Relaxed surfaces of ScSi (Cmcm)

Miller indices refer to the conventional cell with roughly a = 4.0 Å, b = 9.9 Å, c = 3.7 Å. A slab's termination, or an adsorbate's site, needn't be the most stable one. Unless it was free, the lattice is the bulk crystal's, which may come from another functional.

A (111) slab (12 Sc and 12 Si atoms), relaxed in r2SCAN:
24
Lattice="5.3335 0 0 1.4942 5.2083 0 0 0 28.8017" pbc="T T F"
Si 5.25 0.321 7.391
Sc 1.238 2.811 7.693
Si 3.907 2.124 8.193
Sc 4.03 4.912 8.216
Si 5.312 2.975 10.073
Sc 5.133 0.225 10.189
Sc 2.574 2.246 10.766
Si 3.852 4.702 10.936
Si 3.836 0.356 12.657
Sc 5.109 2.807 12.815
Sc 2.566 4.821 13.392
Si 2.356 2.065 13.534
Si 3.828 2.923 15.268
Sc 3.618 0.168 15.41
Sc 1.076 2.182 15.987
Si 2.348 4.633 16.145
Si 2.333 0.286 17.866
Sc 3.61 2.743 18.036
Sc 6.385 4.764 18.613
Si 0.872 2.014 18.729
Sc 2.154 0.077 20.585
Si 2.278 2.864 20.609
Sc 4.946 2.178 21.108
Si 6.267 4.668 21.41

A (010) slab (6 Sc and 6 Si atoms), relaxed in r2SCAN:
12
Lattice="3.6634 0 0 0 3.9923 0 0 0 27.5407" pbc="T T F"
Sc 0.916 0 7.58
Si 2.748 1.996 7.978
Si 0.916 1.996 9.629
Sc 2.748 0 10.201
Sc 0.916 1.996 12.4
Si 2.748 0 12.977
Si 0.916 0 14.564
Sc 2.748 1.996 15.14
Sc 0.916 0 17.34
Si 2.748 1.996 17.912
Si 0.916 1.996 19.563
Sc 2.748 0 19.961

A (191) slab (20 Sc and 20 Si atoms), relaxed in r2SCAN:
40
Lattice="5.4184 0 0 -2.4004 13.1148 0 0 0 26.0984" pbc="T T F"
Sc 3.56 1.327 7.669
Si 0.823 1.642 7.992
Sc -1.314 12.045 8.593
Si 2.219 3.398 8.859
Si 1.391 12.136 8.982
Sc -0.56 3.467 9.562
Sc 1.619 9.491 9.59
Si 5.044 0.85 10.036
Si -1.094 9.658 9.97
Sc 2.311 1.124 10.558
Sc -0.877 6.988 10.578
Si 1.848 7.174 10.987
Si 0.142 11.507 11.002
Sc 2.07 4.427 11.47
Sc 2.857 11.703 11.546
Si -0.633 4.666 12.02
Si 3.085 9.01 11.995
Sc 0.383 9.24 12.534
Sc 5.032 1.944 12.577
Si 0.616 6.505 12.986
Si 2.325 2.186 13.112
Sc 3.328 6.747 13.521
Sc 0.158 12.565 13.565
Si 3.574 4.025 14.078
Si 2.875 12.796 14.103
Sc 0.871 4.264 14.629
Sc 3.102 10.103 14.552
Si 1.094 1.517 15.112
Si 0.399 10.299 15.096
Sc 3.818 1.703 15.521
Sc 0.631 7.567 15.541
Si 3.316 7.841 16.062
Si 1.635 12.148 16.129
Sc 3.501 5.224 16.536
Sc -1.077 12.315 16.508
Si -0.849 9.67 17.116
Si 0.722 5.293 17.24
Sc 1.855 9.761 17.505
Si 2.119 7.049 18.106
Sc -0.618 7.364 18.429

A (131) slab (14 Sc and 14 Si atoms), relaxed in r2SCAN:
28
Lattice="5.4184 0 0 1.006 6.3917 0 0 0 28.1287" pbc="T T F"
Sc 3.54 5.407 7.571
Si 1.218 1.436 7.707
Si 6.24 5.893 7.742
Sc 3.869 1.832 8.261
Sc 1.087 3.619 9.454
Si 3.788 4.027 9.858
Si 5.047 6.111 9.911
Sc 1.302 0.215 10.244
Sc 4.015 1.888 11.644
Si 1.308 2.362 11.991
Si 2.557 4.428 11.953
Sc 5.278 4.861 12.332
Sc 1.556 0.178 13.713
Si 4.261 0.624 14.078
Si 5.493 2.716 14.05
Sc 2.78 3.161 14.416
Sc 5.483 4.87 15.797
Si 3.028 0.978 16.138
Si 2.785 5.303 16.176
Sc 0.321 1.451 16.484
Sc 3.034 3.125 17.884
Si 5.713 3.62 18.218
Si 1.554 5.704 18.27
Sc 4.255 6.112 18.675
Sc 0.467 1.508 19.867
Si 3.118 1.904 20.422
Si 4.52 3.839 20.387
Sc 1.802 4.325 20.558

A (171) slab (18 Sc and 18 Si atoms), relaxed in r2SCAN:
36
Lattice="5.4184 0 0 0.5412 10.6636 0 0 0 26.7248" pbc="T T F"
Sc 3.567 2.163 7.663
Si 0.832 2.51 7.953
Si 2.228 4.342 8.646
Sc 1.634 10.533 8.812
Si 3.795 0.009 9.203
Sc 4.875 4.486 9.319
Sc 4.552 8.095 10.029
Si 5.051 1.925 10.065
Si 1.854 8.326 10.424
Sc 2.317 2.244 10.562
Sc 2.076 5.622 11.136
Si 3.089 10.237 11.28
Si 4.79 5.902 11.651
Sc 5.811 10.494 11.803
Sc 5.019 3.244 12.491
Si 0.61 7.833 12.47
Si 2.315 3.532 13
Sc 3.317 8.108 12.989
Sc 2.566 0.872 13.736
Si 3.569 5.449 13.725
Sc 0.864 5.737 14.233
Si 5.274 1.148 14.255
Sc 0.613 9.15 14.922
Si 1.093 3.079 15.074
Si 3.336 9.407 15.445
Sc 3.807 3.359 15.589
Sc 3.566 6.736 16.163
Si 4.03 0.655 16.3
Sc 1.331 0.885 16.695
Si 0.832 7.056 16.66
Sc 1.008 4.495 17.406
Si 2.088 8.972 17.522
Sc 4.79 9.111 17.913
Si 3.655 4.638 18.079
Si 5.051 6.471 18.772
Sc 2.316 6.818 19.061

A (151) slab (14 Sc and 14 Si atoms), relaxed in r2SCAN:
28
Lattice="5.4184 0 0 -1.9356 8.3664 0 0 0 25.8933" pbc="T T F"
Sc 3.564 3.45 7.642
Si 0.826 3.847 7.886
Si 2.231 5.748 8.309
Sc -0.543 6.008 8.95
Sc 1.077 1.35 9.103
Si 3.791 1.57 9.493
Si -0.372 3.574 10.059
Sc 2.319 3.967 10.507
Sc 2.08 7.386 10.589
Si -0.625 7.755 11.045
Si 2.544 1.412 11.591
Sc -0.161 1.743 12.075
Sc -0.396 5.238 12.264
Si 2.311 5.598 12.729
Si 3.572 7.59 13.164
Sc 0.861 7.951 13.629
Sc 2.562 3.078 13.819
Si -0.144 3.41 14.302
Si 1.089 5.433 14.848
Sc 3.803 5.803 15.305
Sc 0.082 0.855 15.387
Si 2.772 1.248 15.834
Si 4.027 3.252 16.4
Sc 1.323 3.472 16.79
Sc 1.008 7.181 16.943
Si 3.653 7.44 17.584
Si 1.574 0.974 18.007
Sc 4.255 1.372 18.252

A (001) slab (8 Sc and 8 Si atoms), relaxed in r2SCAN:
16
Lattice="3.9923 0 0 1.9962 4.9458 0 0 0 27.7218" pbc="T T F"
Si 3.992 4.339 7.327
Sc 3.992 1.366 7.454
Si 1.996 0.795 9.235
Sc 1.996 3.598 9.223
Sc 3.992 1.395 11.099
Si 3.992 4.156 11.101
Si 1.996 0.796 12.938
Sc 1.996 3.575 12.931
Sc 3.992 1.371 14.791
Si 3.992 4.15 14.784
Si 1.996 0.79 16.621
Sc 1.996 3.551 16.623
Sc 3.992 1.348 18.499
Si 3.992 4.151 18.487
Sc 1.996 3.579 20.268
Si 1.996 0.607 20.395

A (112) slab (14 Sc and 14 Si atoms), relaxed in r2SCAN:
28
Lattice="5.3335 0 0 -2.345 8.261 0 0 0 25.9359" pbc="T T F"
Sc -1.019 8.155 7.633
Si 1.708 7.236 7.826
Si 1.403 2.519 8.091
Sc 4.037 1.634 8.708
Sc 2.703 4.868 9
Si 0.056 3.934 9.451
Si 2.973 7.511 9.826
Sc 0.256 6.629 10.259
Sc 1.301 1.552 10.747
Si 3.854 0.637 11.228
Si 1.482 4.223 11.43
Sc 4.077 3.288 11.891
Sc 2.775 6.509 12.376
Si 0.004 5.576 12.805
Si -0.004 0.922 13.131
Sc 0.213 8.251 13.56
Sc 1.256 3.21 14.045
Si 3.851 2.275 14.506
Si 1.48 5.861 14.708
Sc -1.301 4.946 15.189
Sc 2.733 8.13 15.677
Si 0.015 7.248 16.11
Si -0.056 2.564 16.485
Sc 2.631 1.63 16.936
Sc 1.297 4.864 17.228
Si 3.931 3.979 17.845
Si 1.28 7.523 18.11
Sc -1.326 6.604 18.303

A (113) slab (18 Sc and 18 Si atoms), relaxed in r2SCAN:
36
Lattice="5.3335 0 0 -0.8508 11.6951 0 0 0 25.5946" pbc="T T F"
Sc 0.481 11.414 7.641
Si 3.208 10.459 7.678
Si 1.397 2.26 8.456
Sc 4.233 7.993 8.621
Si 1.648 6.916 8.835
Sc 4.039 1.295 8.914
Sc 2.687 4.438 9.698
Si 4.45 10.485 9.708
Si 0.042 3.474 9.989
Sc 1.733 9.499 10.006
Si 2.941 6.979 10.814
Sc 1.291 0.93 10.935
Sc 0.233 6.02 11.147
Si 2.991 11.652 11.286
Si 1.477 3.479 12.022
Sc 4.262 9.116 12.086
Sc 4.064 2.501 12.334
Si 1.494 8.142 12.413
Si 4.483 11.659 13.182
Sc 2.763 5.605 13.26
Sc 1.715 10.685 13.508
Si 0.017 4.627 13.572
Si 2.986 8.149 14.308
Sc 1.262 2.086 14.448
Sc 0.203 7.176 14.66
Si 3.887 1.127 14.78
Si 1.453 4.632 15.606
Sc 4.243 10.302 15.589
Sc 4.14 3.668 15.896
Si 1.527 9.316 15.887
Sc 2.788 6.811 16.68
Si 5.18 1.19 16.759
Sc 2.595 0.113 16.974
Si 0.097 5.845 17.139
Si 2.769 9.342 17.916
Sc 0.162 8.387 17.954

A (190) slab (20 Sc and 20 Si atoms), relaxed in r2SCAN:
40
Lattice="3.6634 0 0 0 18.6339 0 0 0 26.0276" pbc="T T F"
Si 0.916 14.252 7.535
Sc 2.748 16.334 7.608
Si 0.916 18.134 8.536
Sc 2.748 1.53 8.651
Sc 0.916 11.89 9.044
Si 2.748 13.92 9.049
Si 0.916 3.343 9.559
Sc 2.748 5.372 9.651
Si 2.748 17.721 10.125
Sc 0.916 15.66 10.182
Si 0.916 7.201 10.559
Sc 2.748 9.3 10.573
Si 2.748 2.926 11.144
Sc 0.916 0.849 11.199
Si 0.916 11.065 11.661
Sc 2.748 13.148 11.688
Si 2.748 6.788 12.129
Sc 0.916 4.706 12.201
Si 0.916 14.906 12.84
Sc 2.748 16.989 12.829
Sc 0.916 8.553 13.199
Si 2.748 10.636 13.187
Sc 2.748 2.202 13.826
Si 0.916 0.121 13.899
Sc 0.916 12.394 14.339
Si 2.748 14.478 14.367
Sc 2.748 6.059 14.828
Si 0.916 3.982 14.884
Sc 0.916 16.242 15.455
Si 2.748 18.341 15.468
Sc 2.748 9.882 15.845
Si 0.916 7.821 15.902
Sc 0.916 1.536 16.377
Si 2.748 3.565 16.469
Si 0.916 11.623 16.979
Sc 2.748 13.652 16.983
Sc 0.916 5.378 17.377
Si 2.748 7.408 17.491
Sc 0.916 9.208 18.419
Si 2.748 11.291 18.493

A (221) slab (14 Sc and 14 Si atoms), relaxed in r2SCAN:
28
Lattice="5.3335 0 0 1.4942 8.209 0 0 0 26.3728" pbc="T T F"
Sc 1.265 0.37 7.658
Si 1.425 6.291 8.051
Si 3.964 0.075 8.256
Sc 4.029 6.006 9.075
Sc 1.26 3.877 9.241
Si 5.354 1.488 9.714
Si 3.879 3.395 9.918
Sc 2.554 0.995 10.645
Sc 1.301 7.133 10.747
Si 5.297 4.763 11.416
Si 3.851 6.67 11.712
Sc 2.563 4.281 12.294
Sc 5.109 2.184 12.375
Si 5.337 8.028 13.044
Si 2.341 1.711 13.329
Sc 2.569 7.555 13.998
Sc 5.115 5.458 14.079
Si 3.827 3.07 14.66
Si 2.382 4.977 14.957
Sc 1.044 2.606 15.626
Sc 3.63 0.536 15.727
Si 3.8 6.345 16.455
Si 0.83 0.042 16.659
Sc 1.085 5.862 17.132
Sc 3.65 3.733 17.298
Si 2.221 1.455 18.117
Si 0.92 3.449 18.321
Sc 4.92 1.161 18.715

A (170) slab (16 Sc and 16 Si atoms), relaxed in r2SCAN:
32
Lattice="3.6634 0 0 0 14.8227 0 0 0 25.7299" pbc="T T F"
Si 0.916 13.383 7.502
Sc 2.748 0.63 7.714
Si 0.916 2.363 8.765
Sc 0.916 10.921 8.851
Sc 2.748 4.384 9.006
Si 2.748 12.946 8.987
Si 0.916 6.135 10.046
Sc 2.748 8.226 10.202
Sc 0.916 14.605 10.237
Si 2.748 1.844 10.319
Si 0.916 9.913 11.402
Sc 0.916 3.528 11.51
Si 2.748 5.613 11.581
Sc 2.748 11.99 11.567
Sc 0.916 7.299 12.768
Si 0.916 13.663 12.834
Si 2.748 9.381 12.895
Sc 2.748 0.923 12.962
Si 0.916 2.609 14.149
Sc 2.748 4.693 14.22
Sc 0.916 11.055 14.163
Si 2.748 13.132 14.328
Si 0.916 6.378 15.411
Sc 2.748 8.44 15.493
Sc 0.916 14.819 15.528
Si 2.748 2.087 15.684
Sc 0.916 3.838 16.724
Si 0.916 10.098 16.743
Sc 2.748 12.123 16.879
Si 2.748 5.859 16.965
Sc 0.916 7.592 18.016
Si 2.748 9.661 18.228

A (081) slab (18 Sc and 18 Si atoms), relaxed in r2SCAN:
36
Lattice="3.9923 0 0 1.9962 15.4656 0 0 0 26.3708" pbc="T T F"
Sc 3.992 14.155 7.637
Si 3.992 0.592 7.685
Si 1.996 12.471 8.621
Sc 3.992 10.587 8.796
Sc 1.996 1.1 9.512
Si 1.996 14.697 9.625
Si 1.996 8.971 9.745
Sc 3.992 7.1 9.918
Si 1.996 11.226 10.745
Sc 3.992 13.126 10.75
Si 1.996 5.493 10.878
Sc 3.992 3.558 11.024
Si 1.996 7.74 11.87
Sc 3.992 9.656 11.865
Si 1.996 2.031 12.096
Sc 3.992 0.108 12.229
Si 1.996 4.283 13.002
Sc 3.992 6.211 12.98
Sc 1.996 12.11 13.391
Si 3.992 14.039 13.369
Sc 3.992 2.747 14.142
Si 1.996 0.825 14.275
Sc 1.996 8.665 14.505
Si 3.992 10.581 14.501
Sc 1.996 14.763 15.347
Si 3.992 12.828 15.493
Sc 1.996 5.195 15.621
Si 3.992 7.095 15.626
Sc 1.996 11.221 16.453
Si 3.992 9.35 16.626
Si 3.992 3.624 16.746
Sc 1.996 1.756 16.859
Sc 1.996 7.734 17.575
Si 3.992 5.85 17.75
Si 3.992 2.263 18.686
Sc 1.996 4.166 18.733

A (130) slab (12 Sc and 12 Si atoms), relaxed in r2SCAN:
24
Lattice="3.6634 0 0 0 7.7668 0 0 0 28.8425" pbc="T T F"
Si 0.916 5.039 7.455
Sc 0.916 2.285 7.923
Sc 2.748 7.013 8.265
Si 2.748 4.151 8.71
Si 0.916 0.444 9.954
Sc 0.916 5.291 10.425
Sc 2.748 2.358 10.805
Si 2.748 7.211 11.206
Si 0.916 3.508 12.542
Sc 0.916 0.594 12.935
Sc 2.748 5.426 13.359
Si 2.748 2.501 13.769
Si 0.916 6.592 15.073
Sc 0.916 3.667 15.484
Sc 2.748 0.732 15.908
Si 2.748 5.585 16.301
Si 0.916 1.882 17.637
Sc 0.916 6.734 18.038
Sc 2.748 3.801 18.418
Si 2.748 0.882 18.888
Si 0.916 4.941 20.133
Sc 0.916 2.079 20.577
Sc 2.748 6.807 20.92
Si 2.748 4.053 21.388

A (110) slab (8 Sc and 8 Si atoms), relaxed in r2SCAN:
16
Lattice="3.6634 0 0 0 5.3335 0 0 0 28.6798" pbc="T T F"
Sc 0.916 4.053 7.717
Si 0.916 1.416 8.329
Si 2.748 0.035 9.111
Sc 2.748 2.804 10.12
Sc 0.916 0.219 11.139
Si 0.916 2.98 12.196
Si 2.748 1.505 12.785
Sc 2.748 4.264 13.828
Sc 0.916 1.713 14.851
Si 0.916 4.472 15.894
Si 2.748 2.997 16.484
Sc 2.748 0.425 17.541
Sc 0.916 3.173 18.56
Si 0.916 0.608 19.569
Si 2.748 4.561 20.351
Sc 2.748 1.923 20.963

A (331) slab (18 Sc and 18 Si atoms), relaxed in r2SCAN:
36
Lattice="5.3335 0 0 1.4942 11.5969 0 0 0 26.2046" pbc="T T F"
Sc 1.254 0.512 7.717
Si 3.945 0.299 8.316
Si 1.417 9.893 8.41
Sc 1.286 4.078 8.826
Si 3.926 3.877 9.443
Sc 4.025 9.768 9.467
Si 5.315 1.893 9.581
Sc 1.256 7.69 9.94
Sc 2.537 1.568 10.559
Si 5.328 5.402 10.729
Si 3.875 7.321 10.677
Sc 6.628 11.115 10.959
Sc 2.546 5.039 11.703
Si 5.294 8.873 11.971
Si 3.849 10.803 11.989
Sc 5.114 3.002 12.084
Sc 2.563 8.534 12.925
Si 3.845 0.75 13.093
Si 2.339 2.648 13.111
Sc 5.116 6.46 13.279
Sc 1.07 0.395 14.12
Si 3.829 4.192 14.216
Si 2.384 6.122 14.234
Sc 5.132 9.956 14.501
Sc 1.051 3.879 15.246
Si 3.803 7.673 15.527
Si 2.351 9.593 15.476
Sc 3.648 1.83 15.646
Sc 1.089 7.304 16.265
Si 0.87 1.505 16.624
Sc 3.654 5.227 16.738
Si 3.753 11.118 16.762
Sc 6.392 10.917 17.379
Si 0.928 5.101 17.794
Si 2.239 3.099 17.888
Sc 4.931 2.886 18.488

A (150) slab (14 Sc and 14 Si atoms), relaxed in r2SCAN:
28
Lattice="3.6634 0 0 0 11.1391 0 0 0 26.9664" pbc="T T F"
Si 0.916 9.218 7.477
Sc 2.748 0.117 7.912
Sc 0.916 6.61 8.555
Si 2.748 8.61 8.902
Si 0.916 1.731 9.159
Sc 2.748 3.78 9.588
Sc 0.916 10.126 10.325
Si 2.748 1.039 10.633
Si 0.916 5.311 10.985
Sc 2.748 7.359 11.352
Sc 0.916 2.558 12.03
Si 2.748 4.603 12.414
Si 0.916 8.884 12.778
Sc 2.748 10.943 13.139
Sc 0.916 6.129 13.828
Si 2.748 8.187 14.188
Si 0.916 1.329 14.552
Sc 2.748 3.374 14.936
Sc 0.916 9.713 15.614
Si 2.748 0.622 15.982
Si 0.916 4.893 16.333
Sc 2.748 6.945 16.641
Sc 0.916 2.152 17.379
Si 2.748 4.201 17.808
Si 0.916 8.461 18.064
Sc 2.748 10.462 18.411
Sc 0.916 5.815 19.054
Si 2.748 7.853 19.489

A (281) slab (22 Sc and 22 Si atoms), relaxed in r2SCAN:
44
Lattice="8.3439 0 0 0.3514 8.5802 0 0 0 25.8033" pbc="T T F"
Si 7.58 2.109 7.484
Sc 1.703 1.017 7.654
Si 0.922 3.603 8.226
Sc 6.714 4.599 8.327
Si 4.271 0.66 8.421
Sc 7.248 8.197 8.55
Si 5.943 2.213 9.258
Sc 3.377 3.212 9.288
Sc 4.046 6.753 9.496
Si 1.46 7.742 9.457
Si 2.717 0.774 10.297
Sc 0.146 1.856 10.291
Si 6.587 6.327 10.43
Sc 0.79 5.243 10.479
Sc 5.277 0.416 11.256
Si 8.191 7.944 11.286
Sc 5.923 3.824 11.504
Si 3.362 4.888 11.457
Sc 2.416 7.555 12.249
Si 4.978 6.504 12.277
Si 8.485 3.464 12.531
Sc 2.712 2.406 12.553
Si 1.769 5.075 13.272
Sc 7.542 6.133 13.25
Si 5.276 2.035 13.526
Sc 7.838 0.984 13.554
Si 6.892 3.651 14.346
Sc 4.331 4.715 14.3
Si 2.063 0.595 14.517
Sc 4.977 8.123 14.547
Sc 1.12 3.296 15.325
Si 3.667 2.212 15.373
Sc 1.765 6.683 15.512
Si 7.537 7.765 15.507
Si 0.45 0.797 16.346
Sc 6.208 1.786 16.307
Sc 6.877 5.327 16.515
Si 4.311 6.326 16.545
Sc 3.006 0.342 17.253
Si 5.983 7.879 17.382
Sc 3.54 3.94 17.476
Si 0.988 4.936 17.577
Sc 8.551 7.522 18.149
Si 2.674 6.43 18.319
